Relaxed structures: R-3m RbPrSe2(10-14) on F-43m InSb(110)

3 cells of RbPrSe2(10-14) on 4 of InSb(110), with [20-2-1] along [1-10]; the film is strained by −0.6% and −1.8% in the plane and +0.7% along its normal. The learned potential PET-MAD placed the film on the substrate, for up to three pairs of terminations. DFT then relaxed up to 6 Å on each side of the interface, with the rest of the substrate held and the rest of the film rigid, and the same atoms of each slab alone.

The interface (40 In, 18 Pr, 18 Rb, 40 Sb and 36 Se atoms), relaxed in r2SCAN+rVV10:
152
Lattice="9.2313 0 0 0 13.055 0 0 0 53.76" pbc="T T F"
Sb 0 5.098 6.56
Sb 4.616 5.098 6.56
Sb 0 11.625 6.56
Sb 4.616 11.625 6.56
In 2.305 3.734 7.377
In 6.92 3.734 7.377
In 2.305 10.262 7.377
In 6.92 10.262 7.377
In 0.006 6.472 9.061
In 4.622 6.472 9.061
In 0.006 13 9.061
In 4.622 13 9.061
Sb 2.314 1.583 9.155
Sb 6.93 1.583 9.155
Sb 2.314 8.11 9.155
Sb 6.93 8.11 9.155
In 2.308 3.264 11.43
In 6.923 3.264 11.43
Sb 0 4.896 11.43
Sb 4.616 4.896 11.43
In 2.308 9.791 11.43
In 6.923 9.791 11.43
Sb 0 11.423 11.43
Sb 4.616 11.423 11.43
In 0 0 13.737
In 4.616 0 13.737
Sb 2.308 1.632 13.737
Sb 6.923 1.632 13.737
In 0 6.528 13.737
In 4.616 6.528 13.737
Sb 2.308 8.159 13.737
Sb 6.923 8.159 13.737
In 2.308 3.264 16.045
In 6.923 3.264 16.045
Sb 0 4.896 16.045
Sb 4.616 4.896 16.045
In 2.308 9.791 16.045
In 6.923 9.791 16.045
Sb 0 11.423 16.045
Sb 4.616 11.423 16.045
In 0 0 18.353
In 4.616 0 18.353
Sb 2.308 1.632 18.353
Sb 6.923 1.632 18.353
In 0 6.528 18.353
In 4.616 6.528 18.353
Sb 2.308 8.159 18.353
Sb 6.923 8.159 18.353
In 2.308 3.264 20.661
In 6.923 3.264 20.661
Sb 0 4.896 20.661
Sb 4.616 4.896 20.661
In 2.308 9.791 20.661
In 6.923 9.791 20.661
Sb 0 11.423 20.661
Sb 4.616 11.423 20.661
In 0 0 22.969
In 4.616 0 22.969
Sb 2.308 1.632 22.969
Sb 6.923 1.632 22.969
In 0 6.528 22.969
In 4.616 6.528 22.969
Sb 2.308 8.159 22.969
Sb 6.923 8.159 22.969
Sb 9.214 4.727 25.204
In 6.881 9.796 25.248
In 2.333 9.867 25.207
Sb 9.205 11.405 25.232
In 2.413 3.234 25.312
In 6.797 3.192 25.327
Sb 4.623 11.472 25.31
Sb 4.614 5.005 25.427
In 9.186 6.896 26.92
In 9.189 0.462 27.058
In 4.578 0.052 27.634
In 4.575 7.009 27.564
Sb 2.162 8.429 27.589
Sb 7.002 8.409 27.667
Sb 2.307 1.807 27.77
Sb 6.85 1.807 27.779
Se 4.385 11.55 29.953
Rb 7.138 4.814 30.204
Se 4.471 6.963 30.412
Pr 2.429 9.264 30.757
Pr 2.492 0.66 30.905
Se 4.508 2.739 30.902
Rb 7.073 0.512 30.968
Pr 2.505 4.806 31.002
Se 0.463 7.049 31.036
Rb 7.053 9.357 30.951
Se 0.486 11.46 31.038
Se 0.404 2.747 31.148
Se 2.583 9.243 33.734
Se 2.542 0.541 33.867
Se 2.526 4.914 33.893
Rb 5.154 7.029 33.946
Pr 0.475 7.077 34.014
Pr 0.525 11.423 34.032
Pr 0.464 2.724 34.073
Rb 5.127 2.746 34.133
Rb 5.119 11.446 34.057
Se 7.7 0.518 34.287
Se 7.703 4.909 34.265
Se 7.695 9.267 34.274
Se 0.567 2.714 37.054
Se 0.567 7.066 37.054
Se 0.567 11.417 37.054
Pr 7.754 0.55 37.263
Rb 3.137 0.554 37.265
Rb 3.137 4.906 37.265
Pr 7.754 4.901 37.263
Rb 3.137 9.257 37.265
Pr 7.754 9.253 37.263
Se 5.712 2.742 37.476
Se 5.712 7.094 37.476
Se 5.712 11.445 37.476
Se 7.795 0.538 40.273
Se 7.795 4.89 40.273
Se 7.795 9.241 40.273
Rb 1.134 2.73 40.485
Pr 5.751 2.726 40.483
Rb 1.134 7.081 40.485
Pr 5.751 7.077 40.483
Rb 1.134 11.433 40.485
Pr 5.751 11.429 40.483
Se 3.709 0.566 40.696
Se 3.709 4.918 40.696
Se 3.709 9.269 40.696
Se 5.745 2.733 43.534
Se 5.745 7.085 43.534
Se 5.745 11.437 43.534
Pr 3.727 0.559 43.743
Rb 8.29 0.559 43.733
Pr 3.727 4.911 43.743
Rb 8.29 4.911 43.733
Pr 3.727 9.262 43.743
Rb 8.29 9.262 43.733
Se 1.647 2.736 43.856
Se 1.647 7.088 43.856
Se 1.647 11.44 43.856
Se 3.604 0.563 46.749
Se 3.604 4.915 46.749
Se 3.604 9.266 46.749
Pr 1.517 2.74 46.772
Pr 1.517 7.092 46.772
Pr 1.517 11.444 46.772
Rb 6.218 2.739 47.109
Rb 6.218 7.09 47.109
Rb 6.218 11.442 47.109
Se 8.845 0.563 47.152
Se 8.845 4.914 47.152
Se 8.845 9.266 47.152

The strained slab of R-3m RbPrSe2(10-14) alone (18 Pr, 18 Rb and 36 Se atoms), relaxed in r2SCAN+rVV10:
72
Lattice="9.2313 0 0 0 13.055 0 0 0 30.24" pbc="T T F"
Rb 7.166 0.542 6.895
Se 4.524 2.72 6.887
Rb 7.166 4.897 6.891
Se 4.524 7.072 6.887
Rb 7.165 9.248 6.883
Se 4.523 11.423 6.884
Pr 2.627 0.544 7.306
Se 0.551 2.719 7.29
Pr 2.627 4.895 7.306
Se 0.551 7.071 7.289
Pr 2.627 9.247 7.307
Se 0.551 11.422 7.29
Se 2.509 0.542 10.178
Se 2.508 4.894 10.178
Se 2.509 9.245 10.178
Pr 0.428 2.718 10.28
Rb 5.109 2.719 10.293
Pr 0.428 7.07 10.28
Rb 5.11 7.07 10.292
Pr 0.428 11.421 10.281
Rb 5.111 11.42 10.289
Se 7.656 0.542 10.482
Se 7.656 4.894 10.482
Se 7.656 9.245 10.482
Se 0.477 2.708 13.304
Se 0.477 7.059 13.304
Se 0.477 11.411 13.304
Rb 3.047 0.548 13.516
Pr 7.665 0.543 13.513
Rb 3.047 4.899 13.516
Pr 7.665 4.895 13.513
Pr 7.665 9.247 13.513
Rb 3.047 9.251 13.516
Se 5.622 2.736 13.726
Se 5.622 7.087 13.726
Se 5.622 11.439 13.726
Se 7.705 0.532 16.524
Se 7.705 4.883 16.524
Se 7.705 9.235 16.524
Rb 1.044 2.724 16.735
Pr 5.662 2.719 16.733
Rb 1.044 7.075 16.735
Pr 5.662 7.071 16.733
Rb 1.044 11.427 16.735
Pr 5.662 11.423 16.733
Se 3.619 0.56 16.946
Se 3.619 4.912 16.946
Se 3.619 9.263 16.946
Se 5.655 2.727 19.784
Se 5.655 7.079 19.784
Se 5.655 11.431 19.784
Pr 3.637 0.553 19.993
Rb 8.2 0.553 19.983
Pr 3.637 4.904 19.993
Rb 8.2 4.904 19.983
Pr 3.637 9.256 19.993
Rb 8.2 9.256 19.983
Se 1.557 2.73 20.107
Se 1.557 7.082 20.107
Se 1.557 11.433 20.107
Se 3.514 0.557 23
Pr 1.428 2.734 23.022
Se 3.514 4.909 23
Pr 1.428 7.086 23.022
Se 3.514 9.26 23
Pr 1.428 11.437 23.022
Se 8.755 0.556 23.403
Rb 6.128 2.733 23.359
Se 8.755 4.908 23.403
Rb 6.128 7.084 23.359
Se 8.755 9.26 23.403
Rb 6.128 11.436 23.359
